Relaxed structures from a DFT study of one NO molecule in organosilicate glass (SiCOH) with two methyl groups to three Si (modelled as Si27C18O45H54)

They can include metastable forms, forms that only their symmetry keeps from distorting, and reference structures, such as a clean host or a free molecule. Many lattices were held, and may come from another functional. Learned potentials proposed many of the starting structures, and made any amorphous part.

A cell of the film with one added NO (18 C, 54 H, 1 N, 46 O and 27 Si atoms, net moment 1 μB), relaxed in r2SCAN+rVV10:
146
Lattice="12.579 0.0609 0.2249 0.062 11.8359 0.0011 0.2299 -0.0009 12.4264" pbc="T T T"
O 0.971 9.755 0.115
Si 2.492 9.226 0.321
O 8.199 11.183 0.286
O 11.945 0.132 0.441
H 2.968 4.245 0.378
H 7.359 8.195 0.353
C 6.503 8.872 0.45
Si 4.372 11.737 0.506
H 9.076 5.974 0.692
O 3.415 10.474 0.785
Si 2.2 1.997 1.009
O 3.649 1.269 1.061
H 6.039 6.098 1.14
H 5.76 8.392 1.095
C 10.874 9.436 1.121
Si 12.333 10.537 1.13
H 11.603 3.022 1.216
C 2.389 3.808 1.197
H 1.409 4.295 1.23
Si 7.035 10.477 1.179
H 10.706 6.258 1.322
H 2.094 6.989 1.293
O 5.78 11.517 1.264
H 5.566 4.403 1.356
H 9.938 4.678 1.534
C 9.755 5.756 1.524
H 9.981 9.965 1.458
C 2.543 7.93 1.63
H 4.412 5.697 1.705
C 5.464 5.412 1.77
H 11.037 8.57 1.769
H 3.566 7.726 1.958
H 2.904 4.022 2.137
O 1.24 1.442 2.184
O 0.238 10.831 2.436
H 9.044 1.885 2.496
H 1.988 8.275 2.51
O 7.631 10.274 2.677
Si 0.453 0.422 3.146
Si 9.018 6.268 3.127
O 8.531 7.814 3.056
O 7.733 5.312 3.453
Si 6.101 5.429 3.492
C 8.86 1.724 3.566
H 8.459 0.713 3.674
O 11.641 1.192 3.781
Si 8.221 9.244 3.784
H 10.535 10.084 3.835
N 4.171 11.016 3.847
H 8.093 2.44 3.88
H 2.862 5.391 3.877
O 4.173 9.853 3.931
H 1.109 5.382 4.169
O 5.495 4.176 4.328
O 10.097 6.095 4.346
O 5.705 6.804 4.289
O 1.37 0.147 4.454
Si 10.419 1.981 4.495
O 10.795 3.573 4.556
C 9.748 9.891 4.57
C 2.091 5.421 4.651
O 7.055 8.994 4.907
H 9.574 10.807 5.139
H 5.054 1.297 5.237
O 1.982 2.6 5.197
H 2.183 6.388 5.158
H 10.121 9.128 5.263
Si 10.359 4.892 5.399
Si 6.395 7.64 5.499
H 6.736 1.691 5.627
Si 1.611 1.118 5.725
C 5.695 1.858 5.923
Si 5.342 3.652 5.874
Si 2.307 4.06 5.868
O 10.32 1.473 6.049
O 7.579 6.76 6.176
O 9.019 4.575 6.259
O 3.841 4.023 6.42
O 11.566 5.311 6.403
H 7.378 11.074 6.435
O 0.262 1.12 6.598
O 5.29 7.964 6.621
O 2.793 0.553 6.661
O 6.408 4.462 6.806
H 11.639 9.37 6.833
H 5.566 1.442 6.924
H 12.652 7.924 6.886
Si 7.761 5.341 6.966
O 1.263 4.245 7.118
O 4.089 10.182 7.216
Si 11.363 1.598 7.284
H 8.763 10.366 7.282
C 7.986 11.135 7.344
H 8.418 0.273 7.364
C 12.063 8.611 7.5
Si 12.257 4.53 7.672
Si 2.934 11.183 7.736
O 11.451 3.116 7.834
O 1.526 10.411 7.777
H 11.234 8.047 7.937
Si 4.858 8.908 7.85
O 10.851 0.579 8.422
Si 0.493 9.416 8.541
C 8.086 5.651 8.748
O 6.141 9.434 8.688
H 4.142 2.846 8.842
O 3.883 8.078 8.821
Si 6.937 10.859 8.816
H 8.898 6.374 8.873
O 5.814 0.256 8.958
H 7.194 6.069 9.228
O 3.286 11.739 9.213
H 8.359 4.73 9.274
C 12.085 5.433 9.257
H 12.59 6.401 9.26
H 2.498 5.455 9.457
H 11.03 5.583 9.507
O 1.33 8.385 9.479
O 12.093 10.377 9.706
Si 11.424 11.837 9.849
Si 4.52 0.656 9.866
C 4.27 2.475 9.866
H 12.531 4.821 10.048
Si 2.781 7.841 9.989
H 7.949 2.055 10.091
O 7.802 10.778 10.191
H 5.118 3.006 10.311
O 12.434 1.069 10.442
H 3.363 2.73 10.423
C 2.708 6.041 10.357
H 3.676 5.71 10.751
O 10.171 11.711 10.843
C 7.926 1.673 11.117
H 1.941 5.811 11.104
Si 8.597 11.768 11.208
O 4.791 0.044 11.343
O 3.243 8.676 11.308
H 6.898 1.742 11.485
H 8.543 2.33 11.739
H 6.292 9.008 11.883
Si 12.68 1.414 12.014
O 1.699 1.607 12.018
H 12.019 3.806 12.063
H 10.646 2.732 12.361
H 10.916 9.079 12.529
C 11.712 2.882 12.561

A cell of the film with one added NO (18 C, 54 H, 1 N, 46 O and 27 Si atoms, net moment 1 μB), relaxed in r2SCAN+rVV10:
146
Lattice="12.579 0.0609 0.2249 0.062 11.8359 0.0011 0.2299 -0.0009 12.4264" pbc="T T T"
C 6.66 8.899 0.219
H 10.325 2.066 0.339
C 11.327 2.506 0.32
O 8.063 11.389 0.261
Si 2.553 9.143 0.438
Si 4.283 11.77 0.435
H 2.914 4.345 0.518
O 0.93 9.241 0.467
O 3.142 10.647 0.611
H 9.118 5.854 0.743
H 5.966 8.275 0.79
O 3.647 1.338 1.006
Si 2.19 2.059 0.997
C 10.732 9.576 0.994
Si 12.371 10.374 1.13
Si 6.982 10.489 1.092
H 6.117 6.102 1.153
H 9.938 10.281 1.25
C 2.376 3.849 1.331
H 5.648 4.405 1.35
O 5.614 11.364 1.251
H 11.605 2.751 1.35
H 1.397 4.329 1.442
H 10.72 6.26 1.388
H 10.043 4.645 1.649
C 9.796 5.709 1.591
H 10.652 8.701 1.643
H 4.47 5.689 1.652
C 5.519 5.414 1.759
H 2.635 7.099 1.8
H 4.165 7.988 1.942
C 3.082 8.098 1.856
O 1.221 1.38 2.103
H 2.936 3.995 2.258
O 0.114 10.836 2.429
H 8.989 2.019 2.517
O 7.575 10.228 2.583
H 2.731 8.564 2.784
O 8.513 7.792 3.035
Si 0.405 0.423 3.104
Si 9.014 6.253 3.162
N 12.362 7.675 3.427
O 7.728 5.301 3.503
Si 6.095 5.422 3.503
H 8.456 0.747 3.616
C 8.832 1.773 3.573
O 11.623 1.255 3.738
Si 8.172 9.237 3.723
H 10.466 10.126 3.753
H 2.849 5.425 3.937
H 8.057 2.447 3.951
H 1.087 5.321 4.141
O 0.182 8.194 4.13
O 5.456 4.163 4.305
O 5.677 6.783 4.316
O 1.319 0.148 4.412
O 10.073 6.118 4.408
Si 10.401 2.005 4.494
C 9.685 9.932 4.494
O 10.774 3.594 4.599
C 2.04 5.403 4.672
O 7.017 8.984 4.862
H 9.491 10.857 5.042
H 5.032 1.302 5.176
O 1.926 2.584 5.197
H 2.054 6.365 5.195
H 10.078 9.198 5.207
Si 10.337 4.905 5.452
Si 6.376 7.643 5.505
H 6.708 1.676 5.611
Si 1.567 1.09 5.704
C 5.662 1.845 5.887
Si 5.308 3.64 5.853
Si 2.266 4.036 5.877
O 10.309 1.445 6.031
O 7.56 6.769 6.189
O 8.996 4.582 6.308
O 3.808 3.995 6.408
H 7.349 11.053 6.386
O 11.545 5.32 6.456
O 2.765 0.519 6.615
O 0.234 1.07 6.603
O 5.29 7.982 6.646
O 6.373 4.46 6.777
H 5.507 1.411 6.877
H 11.649 9.277 6.886
Si 7.718 5.345 6.979
H 12.655 7.833 7.035
O 1.239 4.218 7.142
O 4.085 10.185 7.241
H 8.754 10.38 7.228
H 8.395 0.285 7.269
Si 11.336 1.567 7.281
C 7.97 11.143 7.283
C 12.068 8.561 7.602
Si 12.236 4.502 7.705
Si 2.921 11.189 7.731
O 11.425 3.087 7.82
O 1.52 10.406 7.809
Si 4.866 8.926 7.884
H 11.235 8.029 8.072
O 10.807 0.565 8.431
Si 0.498 9.423 8.601
O 6.159 9.468 8.699
H 4.129 2.889 8.784
C 7.991 5.65 8.77
Si 6.951 10.901 8.779
O 5.819 0.291 8.909
H 8.797 6.375 8.92
O 3.909 8.116 8.892
H 7.085 6.063 9.227
O 3.284 11.798 9.187
H 8.253 4.728 9.3
C 12.054 5.366 9.312
H 12.571 6.327 9.347
H 2.475 5.469 9.376
H 10.996 5.528 9.54
O 1.355 8.431 9.565
O 12.089 10.404 9.737
Si 4.532 0.711 9.818
C 4.29 2.529 9.807
H 8.033 2.089 9.887
Si 11.418 11.865 9.864
Si 2.792 7.825 10.041
H 12.473 4.729 10.099
O 7.844 10.864 10.137
H 5.152 3.064 10.218
C 2.7 6.008 10.302
O 12.431 1.132 10.397
H 3.401 2.792 10.389
H 3.668 5.646 10.667
C 7.993 1.795 10.942
O 10.191 11.759 10.906
H 1.939 5.748 11.045
Si 8.529 0.043 11.165
O 4.821 0.108 11.298
H 6.968 1.936 11.297
O 3.251 8.556 11.422
H 8.639 2.475 11.507
H 6.463 9.065 11.651
Si 12.755 1.326 11.986
O 1.703 1.808 11.964
H 11.505 3.439 12.175
H 10.803 9.259 12.383
H 7.824 8.338 12.523
O 12.685 11.681 12.616

A cell of the film with one added NO (18 C, 54 H, 1 N, 46 O and 27 Si atoms, net moment 1 μB), relaxed in r2SCAN+rVV10:
146
Lattice="12.579 0.0609 0.2249 0.062 11.8359 0.0011 0.2299 -0.0009 12.4264" pbc="T T T"
C 6.636 8.899 0.217
H 10.323 2.115 0.342
C 11.333 2.538 0.34
O 8.079 11.365 0.272
Si 2.561 9.161 0.432
O 0.939 9.27 0.426
Si 4.293 11.789 0.423
H 2.908 4.358 0.523
O 3.153 10.664 0.597
H 9.114 5.864 0.734
H 5.925 8.287 0.778
O 3.656 1.356 0.995
Si 2.194 2.067 0.995
C 10.749 9.555 1.006
Si 12.375 10.382 1.119
Si 6.976 10.483 1.094
H 6.105 6.125 1.158
O 5.623 11.383 1.24
C 2.37 3.857 1.333
H 5.623 4.429 1.334
H 9.943 10.243 1.265
H 11.606 2.76 1.377
H 1.389 4.331 1.443
H 10.717 6.243 1.39
H 10.019 4.635 1.634
C 9.785 5.703 1.585
H 4.457 5.72 1.66
H 10.695 8.682 1.661
C 5.505 5.433 1.758
H 2.615 7.135 1.824
C 3.068 8.132 1.869
H 4.15 8.017 1.965
O 1.234 1.379 2.102
H 2.926 4.005 2.262
O 0.137 10.827 2.421
H 8.992 1.992 2.51
O 7.552 10.211 2.59
H 2.713 8.612 2.789
O 8.503 7.78 3.033
Si 0.416 0.417 3.099
Si 9.006 6.242 3.158
O 12.455 7.756 3.444
O 7.719 5.288 3.498
Si 6.087 5.413 3.499
H 8.463 0.722 3.614
C 8.836 1.749 3.567
O 11.629 1.241 3.727
Si 8.161 9.222 3.725
H 10.444 10.142 3.738
H 8.059 2.422 3.944
H 2.863 5.432 3.938
H 1.101 5.326 4.143
N 0.228 8.332 4.129
O 5.45 4.141 4.282
O 5.672 6.762 4.334
O 1.327 0.141 4.408
O 10.064 6.103 4.401
Si 10.405 1.989 4.485
C 9.675 9.928 4.485
O 10.77 3.581 4.583
C 2.055 5.404 4.673
O 7.019 8.961 4.873
H 9.474 10.845 5.045
H 5.016 1.276 5.133
O 1.926 2.579 5.189
H 2.07 6.363 5.204
H 10.089 9.194 5.186
Si 10.347 4.894 5.441
Si 6.379 7.621 5.519
H 6.696 1.633 5.567
Si 1.574 1.083 5.697
C 5.653 1.809 5.847
Si 5.315 3.607 5.827
Si 2.279 4.028 5.871
O 10.32 1.434 6.024
O 7.562 6.742 6.198
O 9.023 4.572 6.323
O 3.821 3.972 6.396
O 11.574 5.308 6.424
H 7.365 11.035 6.391
O 2.776 0.513 6.605
O 0.243 1.059 6.6
O 6.395 4.412 6.746
O 5.3 7.967 6.664
H 5.497 1.37 6.834
H 11.627 9.293 6.923
Si 7.724 5.313 6.977
O 1.258 4.213 7.14
H 12.631 7.846 7.062
O 4.089 10.177 7.239
H 8.768 10.373 7.245
H 8.405 0.278 7.269
Si 11.346 1.563 7.274
C 7.983 11.134 7.289
C 12.053 8.577 7.635
Si 12.251 4.5 7.686
Si 2.929 11.187 7.725
O 11.44 3.086 7.802
O 1.526 10.408 7.809
Si 4.871 8.921 7.891
H 11.225 8.051 8.121
O 10.815 0.571 8.431
Si 0.505 9.439 8.618
O 6.159 9.474 8.707
H 4.127 2.899 8.767
C 7.961 5.601 8.777
Si 6.954 10.905 8.781
O 5.827 0.301 8.896
O 3.912 8.114 8.899
H 8.767 6.32 8.952
H 7.047 6.016 9.216
O 3.294 11.805 9.176
H 8.203 4.674 9.306
C 12.055 5.374 9.285
H 12.571 6.336 9.319
H 2.461 5.476 9.381
H 10.994 5.537 9.501
O 1.363 8.448 9.581
Si 4.54 0.723 9.804
C 4.295 2.541 9.789
O 12.11 10.431 9.758
H 8.01 2.101 9.931
Si 11.419 11.885 9.871
Si 2.798 7.829 10.05
H 12.465 4.743 10.08
O 7.838 10.872 10.146
H 5.16 3.076 10.194
C 2.688 6.012 10.308
O 12.416 1.165 10.408
H 3.41 2.803 10.378
H 3.652 5.642 10.676
O 10.187 11.772 10.905
C 7.978 1.793 10.983
H 1.923 5.759 11.049
Si 8.527 0.042 11.179
O 4.83 0.127 11.287
H 6.953 1.922 11.343
O 3.273 8.552 11.429
H 8.621 2.472 11.553
H 6.452 9.074 11.645
Si 12.746 1.349 11.995
O 1.701 1.814 11.967
H 11.532 3.481 12.211
H 10.816 9.226 12.399
H 7.791 8.323 12.53
O 12.654 11.707 12.627

A cell of the film with one added NO (18 C, 54 H, 1 N, 46 O and 27 Si atoms, net moment 1 μB), relaxed in r2SCAN+rVV10:
146
Lattice="12.579 0.0609 0.2249 0.062 11.8359 0.0011 0.2299 -0.0009 12.4264" pbc="T T T"
O 0.991 9.807 0.09
Si 2.492 9.229 0.31
O 8.217 11.177 0.312
O 11.928 0.149 0.449
H 3.004 4.21 0.365
H 7.353 8.195 0.372
C 6.502 8.879 0.463
Si 4.375 11.726 0.531
H 9.032 5.925 0.693
O 3.449 10.438 0.81
Si 2.191 1.983 1.017
O 3.625 1.23 1.121
H 11.597 3.038 1.147
H 5.749 8.408 1.103
C 10.903 9.416 1.101
Si 12.337 10.549 1.117
C 2.404 3.794 1.179
H 1.43 4.295 1.186
H 6.012 6.145 1.164
H 2.095 6.955 1.176
Si 7.042 10.479 1.198
H 10.666 6.223 1.304
O 5.794 11.528 1.274
H 5.55 4.444 1.356
H 9.999 9.917 1.449
H 9.908 4.643 1.542
C 9.72 5.72 1.521
C 2.486 7.895 1.581
H 4.385 5.725 1.715
H 11.093 8.547 1.739
C 5.439 5.448 1.782
H 3.491 7.709 1.972
H 2.903 4.016 2.126
O 1.193 1.468 2.181
H 1.861 8.184 2.433
O 0.239 10.833 2.426
H 9.014 1.852 2.507
O 7.639 10.268 2.694
O 8.527 7.803 3.043
Si 0.429 0.427 3.14
Si 8.997 6.253 3.123
O 7.702 5.315 3.467
Si 6.072 5.439 3.505
C 8.83 1.709 3.579
H 8.421 0.702 3.703
O 11.608 1.166 3.787
Si 8.23 9.228 3.789
H 10.547 10.062 3.836
H 8.07 2.436 3.884
H 2.848 5.401 3.883
O 3.838 9.717 4.087
H 1.094 5.383 4.166
O 5.461 4.175 4.32
O 10.076 6.079 4.342
O 5.681 6.803 4.325
O 1.364 0.158 4.437
Si 10.393 1.966 4.501
O 10.775 3.557 4.55
N 2.855 9.392 4.622
C 9.763 9.863 4.572
C 2.073 5.426 4.654
O 7.076 8.97 4.92
H 9.591 10.776 5.149
H 5.006 1.29 5.168
O 1.954 2.606 5.192
H 2.154 6.393 5.163
H 10.138 9.096 5.259
Si 10.34 4.876 5.394
Si 6.392 7.638 5.526
H 6.687 1.655 5.591
Si 1.595 1.119 5.718
C 5.644 1.828 5.876
Si 5.312 3.629 5.858
Si 2.286 4.061 5.868
O 10.3 1.469 6.059
O 7.545 6.735 6.222
O 9.001 4.556 6.254
O 3.82 4.012 6.418
O 11.546 5.296 6.397
H 7.363 11.063 6.46
O 2.784 0.559 6.647
O 0.245 1.11 6.588
H 0.186 7.894 6.616
O 5.284 8.016 6.628
O 6.394 4.41 6.795
H 11.728 9.382 6.766
H 5.496 1.392 6.866
Si 7.738 5.298 6.976
O 1.246 4.247 7.121
Si 11.351 1.59 7.288
O 4.099 10.225 7.294
H 8.755 10.366 7.304
H 8.405 0.273 7.374
C 12.135 8.62 7.44
C 7.975 11.133 7.365
Si 12.239 4.526 7.671
O 11.443 3.107 7.841
H 11.298 8.033 7.829
O 1.527 10.46 7.842
Si 2.932 11.231 7.768
Si 4.86 8.929 7.885
O 10.844 0.57 8.427
Si 0.497 9.417 8.537
O 6.142 9.439 8.734
C 8.059 5.57 8.765
O 3.883 8.064 8.823
Si 6.937 10.868 8.848
H 4.236 2.916 8.898
H 8.848 6.315 8.907
O 5.821 0.271 8.992
C 12.063 5.443 9.247
H 12.567 6.412 9.237
O 3.28 11.847 9.222
H 8.363 4.644 9.265
H 7.156 5.946 9.259
H 2.491 5.452 9.474
H 11.009 5.593 9.499
O 1.327 8.38 9.477
O 12.043 10.332 9.689
Si 11.421 11.812 9.846
Si 4.534 0.703 9.895
C 4.338 2.529 9.919
H 12.514 4.843 10.044
Si 2.777 7.841 9.99
H 7.951 2.075 10.148
O 7.808 10.792 10.217
O 12.467 1.015 10.426
H 5.188 3.034 10.387
C 2.697 6.044 10.373
H 3.426 2.798 10.461
H 3.66 5.712 10.776
O 10.178 11.725 10.857
H 1.923 5.821 11.114
C 7.934 1.679 11.169
Si 8.608 11.775 11.238
O 3.247 8.691 11.294
O 4.77 0.066 11.369
H 6.907 1.739 11.543
H 8.55 2.328 11.8
H 6.3 9.019 11.893
Si 12.696 1.399 11.992
O 1.716 1.578 12.017
H 12.102 3.807 12.001
H 10.685 2.78 12.245
C 11.745 2.896 12.489
H 10.948 9.064 12.506

A cell of the film with one added NO (18 C, 54 H, 1 N, 46 O and 27 Si atoms, net moment 1 μB), relaxed in r2SCAN+rVV10:
146
Lattice="12.579 0.0609 0.2249 0.062 11.8359 0.0011 0.2299 -0.0009 12.4264" pbc="T T T"
O 0.991 9.804 0.093
Si 2.49 9.23 0.334
O 8.22 11.159 0.315
O 11.924 0.143 0.437
H 2.98 4.223 0.372
H 7.334 8.189 0.385
C 6.485 8.876 0.472
Si 4.369 11.729 0.522
H 9.031 5.961 0.69
O 3.445 10.444 0.832
Si 2.185 1.986 1.012
O 3.624 1.241 1.098
H 5.73 8.411 1.115
C 10.897 9.409 1.092
Si 12.33 10.545 1.11
H 11.581 3.027 1.18
C 2.391 3.796 1.189
H 1.415 4.293 1.212
H 6.007 6.143 1.163
Si 7.032 10.477 1.2
O 5.797 11.544 1.248
H 5.537 4.444 1.349
H 10.665 6.233 1.313
H 2.051 6.983 1.257
H 9.992 9.909 1.441
H 9.888 4.658 1.527
C 9.712 5.738 1.518
C 2.476 7.921 1.631
H 4.379 5.729 1.715
H 11.09 8.542 1.732
C 5.432 5.447 1.78
H 3.482 7.715 2.007
H 2.901 4.011 2.132
O 1.198 1.453 2.175
O 0.224 10.828 2.421
H 9.003 1.869 2.505
H 1.875 8.247 2.488
O 7.618 10.27 2.7
Si 0.422 0.42 3.134
Si 8.987 6.255 3.126
O 8.507 7.803 3.057
O 7.698 5.307 3.462
Si 6.067 5.429 3.502
C 8.823 1.717 3.577
H 8.415 0.709 3.694
O 11.6 1.17 3.766
Si 8.205 9.229 3.798
N 4.309 10.147 3.823
H 10.521 10.057 3.841
H 8.065 2.441 3.89
H 2.85 5.379 3.871
H 1.1 5.396 4.178
O 5.458 4.16 4.311
O 10.071 6.078 4.34
O 5.676 6.788 4.33
O 1.345 0.148 4.434
O 3.464 9.57 4.38
Si 10.392 1.967 4.492
O 10.779 3.557 4.545
C 9.737 9.866 4.58
C 2.086 5.419 4.652
O 7.046 8.969 4.928
H 9.57 10.784 5.149
H 5.026 1.275 5.155
O 1.953 2.594 5.189
H 2.197 6.383 5.161
H 10.112 9.103 5.272
Si 10.342 4.874 5.39
Si 6.386 7.621 5.531
H 6.701 1.648 5.596
Si 1.592 1.106 5.711
C 5.654 1.816 5.87
Si 5.315 3.615 5.85
Si 2.289 4.049 5.863
O 10.307 1.46 6.047
O 7.556 6.727 6.21
O 9.005 4.547 6.252
O 3.823 3.994 6.414
O 11.548 5.297 6.392
H 7.366 11.059 6.465
O 2.785 0.535 6.63
O 0.25 1.102 6.596
O 5.288 7.977 6.651
O 6.396 4.405 6.782
H 11.687 9.353 6.811
H 5.497 1.379 6.86
H 12.711 7.917 6.891
Si 7.741 5.29 6.968
O 1.248 4.24 7.114
Si 11.352 1.586 7.281
O 4.096 10.194 7.267
H 8.759 10.369 7.314
H 8.4 0.274 7.381
C 7.975 11.132 7.372
C 12.1 8.598 7.49
Si 12.241 4.521 7.664
Si 2.929 11.201 7.744
O 11.441 3.104 7.828
O 1.526 10.421 7.808
H 11.265 8.027 7.906
Si 4.858 8.912 7.889
O 10.837 0.571 8.422
Si 0.495 9.413 8.552
O 6.138 9.435 8.732
C 8.055 5.563 8.758
O 3.881 8.069 8.845
Si 6.931 10.865 8.849
H 4.201 2.892 8.882
H 8.845 6.308 8.902
O 5.809 0.264 8.986
C 12.067 5.429 9.246
H 7.151 5.941 9.248
H 12.577 6.394 9.248
O 3.27 11.81 9.201
H 8.358 4.638 9.26
H 2.481 5.455 9.482
H 11.013 5.585 9.495
O 1.329 8.392 9.505
O 12.067 10.36 9.701
Si 11.415 11.828 9.847
Si 4.513 0.682 9.881
C 4.303 2.507 9.904
H 12.509 4.817 10.039
Si 2.777 7.84 10.013
H 7.945 2.073 10.168
O 7.794 10.789 10.223
O 12.441 1.051 10.429
H 3.391 2.772 10.446
H 5.153 3.015 10.371
C 2.69 6.041 10.383
H 3.653 5.704 10.782
O 10.167 11.721 10.85
H 1.917 5.816 11.125
C 7.92 1.668 11.185
Si 8.6 11.766 11.243
O 3.253 8.673 11.328
O 4.742 0.042 11.354
H 6.889 1.721 11.55
H 8.526 2.316 11.827
H 6.283 9.012 11.901
Si 12.68 1.411 11.998
O 1.7 1.592 12.013
H 12.07 3.815 12.041
H 10.663 2.773 12.282
C 11.723 2.896 12.522
H 10.941 9.056 12.498

A cell of the film with one added NO (18 C, 54 H, 1 N, 46 O and 27 Si atoms, net moment 1 μB), relaxed in r2SCAN+rVV10:
146
Lattice="12.579 0.0609 0.2249 0.062 11.8359 0.0011 0.2299 -0.0009 12.4264" pbc="T T T"
O 0.98 9.735 0.14
O 8.22 11.205 0.331
H 2.924 4.244 0.366
H 7.372 8.214 0.371
C 6.521 8.9 0.438
Si 2.513 9.246 0.36
O 11.955 0.112 0.468
Si 4.398 11.779 0.513
H 9.009 5.949 0.674
O 3.42 10.527 0.761
Si 2.2 1.989 1.023
H 5.742 8.423 1.042
O 3.668 1.299 1.091
H 11.597 3.005 1.148
C 2.355 3.807 1.191
H 1.368 4.281 1.225
H 5.984 6.202 1.162
C 10.885 9.415 1.162
Si 7.045 10.49 1.206
Si 12.342 10.517 1.158
H 5.521 4.5 1.331
H 10.644 6.224 1.292
O 5.792 11.534 1.287
H 9.873 4.645 1.504
C 9.693 5.724 1.5
H 2.148 7.061 1.459
H 9.994 9.944 1.504
H 4.357 5.776 1.71
C 2.596 8.022 1.734
C 5.41 5.498 1.771
H 11.055 8.551 1.811
H 2.873 4.036 2.126
H 3.624 7.842 2.06
O 1.252 1.422 2.202
H 9.052 1.854 2.498
O 0.255 10.811 2.46
H 2.049 8.414 2.599
O 7.625 10.26 2.707
O 8.512 7.797 3.045
Si 8.975 6.243 3.11
Si 0.461 0.405 3.165
O 7.675 5.31 3.451
Si 6.046 5.45 3.494
C 8.864 1.706 3.568
H 8.456 0.697 3.685
O 11.642 1.167 3.789
H 2.8 5.375 3.846
Si 8.221 9.217 3.799
H 8.102 2.43 3.873
H 10.552 10.027 3.866
H 1.05 5.385 4.159
O 5.414 4.173 4.272
O 10.058 6.06 4.324
O 5.673 6.794 4.354
O 1.367 0.134 4.479
Si 10.422 1.962 4.499
O 10.807 3.552 4.552
C 2.037 5.417 4.629
C 9.751 9.852 4.589
O 7.078 8.953 4.941
H 4.939 1.283 5.101
H 2.144 6.386 5.129
H 9.578 10.779 5.143
O 1.915 2.6 5.193
H 10.103 9.098 5.302
Si 10.328 4.864 5.382
H 6.631 1.636 5.486
Si 6.394 7.621 5.554
Si 1.587 1.116 5.745
C 5.596 1.81 5.799
Si 5.273 3.613 5.806
Si 2.253 4.061 5.851
O 10.316 1.463 6.056
O 8.977 4.513 6.211
O 7.545 6.709 6.245
O 3.792 4.007 6.388
O 11.504 5.309 6.41
H 7.395 11.071 6.46
O 0.244 1.101 6.627
H 0.372 7.868 6.623
O 2.786 0.592 6.683
O 6.366 4.379 6.739
O 5.303 8.006 6.67
H 11.861 9.309 6.697
H 5.469 1.366 6.789
Si 7.719 5.244 6.952
O 1.222 4.265 7.108
Si 11.345 1.593 7.302
O 4.097 10.23 7.267
H 8.798 10.428 7.329
H 8.404 0.329 7.355
C 12.257 8.569 7.402
C 8 11.177 7.367
Si 12.217 4.538 7.673
H 11.424 7.946 7.736
O 11.431 3.114 7.844
Si 2.949 11.243 7.78
Si 4.873 8.957 7.896
O 1.544 10.473 7.86
O 10.825 0.587 8.448
Si 0.526 9.408 8.534
C 8.042 5.423 8.75
O 6.153 9.497 8.73
Si 6.948 10.926 8.84
H 4.182 2.935 8.873
H 8.927 6.039 8.922
O 3.904 8.123 8.87
O 5.834 0.334 8.956
H 8.207 4.447 9.217
H 12.561 6.417 9.248
O 3.314 11.831 9.241
C 12.061 5.446 9.258
H 7.195 5.905 9.251
H 2.499 5.478 9.432
O 9.46 8.466 9.352
H 11.012 5.59 9.533
O 1.348 8.409 9.521
O 12.019 10.305 9.641
Si 11.418 11.79 9.844
Si 4.555 0.74 9.883
C 4.314 2.56 9.895
H 12.529 4.842 10.042
Si 2.796 7.851 10.024
H 8.052 2.11 10.161
O 7.786 10.856 10.23
H 5.167 3.086 10.338
C 2.716 6.042 10.345
O 12.486 0.962 10.438
H 3.411 2.816 10.458
N 9.448 8.298 10.504
H 3.681 5.695 10.729
O 10.19 11.69 10.871
H 1.949 5.801 11.088
C 7.994 1.718 11.182
Si 8.623 11.799 11.257
O 4.839 0.122 11.357
O 3.258 8.641 11.368
H 6.956 1.796 11.519
H 8.598 2.361 11.831
H 6.356 9.056 11.854
Si 12.706 1.362 12.002
O 1.721 1.564 12.03
H 12.075 3.762 11.991
H 10.677 2.715 12.261
C 11.737 2.85 12.492
H 10.914 9.055 12.574
